Relaxed structures: Sr3Al3Ge2NbO14

In Sr3Al3Ge2NbO14, a fraction x of the Ge atoms was replaced by Si. Every composition used one cell of 23 atoms with 2 of these sites, and the atoms and the lattice relaxed.

Sr3Al3Ge2NbO14 (P321), relaxed in r2SCAN (VASP):
{"group": "P321", "cell": {"a": 8.328, "c": 5.047}, "sites": [["Al", "3f", 0, 0.7487, 0.5], ["Ge", "2d", "1/3", "2/3", 0.4749], ["Nb", "1a", 0, 0, 0], ["O", "2d", "1/3", "2/3", 0.8155], ["O", "6g", 0.0975, 0.2193, 0.7613], ["O", "6g", 0.157, 0.6972, 0.3308], ["Sr", "3e", 0, 0.4229, 0]]}

Sr3Al3Ge2NbO14 (P321), relaxed in PBEsol (GPAW):
{"group": "P321", "cell": {"a": 8.294, "c": 5.055}, "sites": [["Al", "3f", 0, 0.753, 0.5], ["Ge", "2d", "1/3", "2/3", 0.4724], ["Nb", "1a", 0, 0, 0], ["O", "2d", "1/3", "2/3", 0.8164], ["O", "6g", 0.091, 0.2184, 0.7615], ["O", "6g", 0.1554, 0.6979, 0.3239], ["Sr", "3e", 0, 0.4234, 0]]}

Sr3Al3Ge2NbO14 (P321), relaxed in LDA (Quantum ESPRESSO):
{"group": "P321", "cell": {"a": 8.178, "c": 4.998}, "sites": [["Al", "3f", 0, 0.7527, 0.5], ["Ge", "2d", "1/3", "2/3", 0.4713], ["Nb", "1a", 0, 0, 0], ["O", "2d", "1/3", "2/3", 0.8141], ["O", "6g", 0.0901, 0.2201, 0.7596], ["O", "6g", 0.1555, 0.6979, 0.3231], ["Sr", "3e", 0, 0.4249, 0]]}

Sr3Al3Ge2NbO14 (P321), relaxed in MS-B86bl (VASP):
{"group": "P321", "cell": {"a": 8.418, "c": 5.094}, "sites": [["Al", "3f", 0, 0.7477, 0.5], ["Ge", "2d", "1/3", "2/3", 0.4762], ["Nb", "1a", 0, 0, 0], ["O", "2d", "1/3", "2/3", 0.815], ["O", "6g", 0.0998, 0.2184, 0.763], ["O", "6g", 0.1576, 0.6962, 0.3337], ["Sr", "3e", 0, 0.4212, 0]]}

Sr3Al3SiGeNbO14 (P3), relaxed in PBEsol (GPAW):
{"group": "P3", "cell": {"a": 8.253, "c": 5.035}, "sites": [["Al", "3d", 0.0074, 0.7533, 0.5002], ["Ge", "1c", "2/3", "1/3", 0.525], ["Nb", "1a", 0, 0, 0.0015], ["O", "1b", "1/3", "2/3", 0.7875], ["O", "1c", "2/3", "1/3", 0.1795], ["O", "3d", 0.0904, 0.2197, 0.765], ["O", "3d", 0.1721, 0.706, 0.3322], ["O", "3d", 0.2206, 0.0971, 0.2399], ["O", "3d", 0.4607, 0.3138, 0.6712], ["Si", "1b", "1/3", "2/3", 0.4669], ["Sr", "3d", 0.0043, 0.4272, 0.0047]]}

Sr3Al3SiGeNbO14 (P3), relaxed in LDA (Quantum ESPRESSO):
{"group": "P3", "cell": {"a": 8.14, "c": 4.98}, "sites": [["Al", "3d", 0.0073, 0.7531, 0.5003], ["Ge", "1c", "2/3", "1/3", 0.5261], ["Nb", "1a", 0, 0, 0.0015], ["O", "1b", "1/3", "2/3", 0.7859], ["O", "1c", "2/3", "1/3", 0.1819], ["O", "3d", 0.0893, 0.2213, 0.7629], ["O", "3d", 0.1717, 0.7056, 0.3311], ["O", "3d", 0.2223, 0.0962, 0.2419], ["O", "3d", 0.4606, 0.3133, 0.672], ["Si", "1b", "1/3", "2/3", 0.4655], ["Sr", "3d", 0.0042, 0.4286, 0.0049]]}

Sr3Al3Si2NbO14 (P321), relaxed in PBEsol (GPAW):
{"group": "P321", "cell": {"a": 8.208, "c": 5.016}, "sites": [["Al", "3f", 0, 0.7464, 0.5], ["Nb", "1a", 0, 0, 0], ["O", "2d", "1/3", "2/3", 0.7907], ["O", "6g", 0.0963, 0.222, 0.7635], ["O", "6g", 0.1637, 0.695, 0.3354], ["Si", "2d", "1/3", "2/3", 0.4688], ["Sr", "3e", 0, 0.4265, 0]]}

Sr3Al3Si2NbO14 (P321), relaxed in MS-B86bl (VASP):
{"group": "P321", "cell": {"a": 8.328, "c": 5.061}, "sites": [["Al", "3f", 0, 0.7414, 0.5], ["Nb", "1a", 0, 0, 0], ["O", "2d", "1/3", "2/3", 0.7908], ["O", "6g", 0.1047, 0.2216, 0.7646], ["O", "6g", 0.1649, 0.6928, 0.3445], ["Si", "2d", "1/3", "2/3", 0.4731], ["Sr", "3e", 0, 0.4241, 0]]}
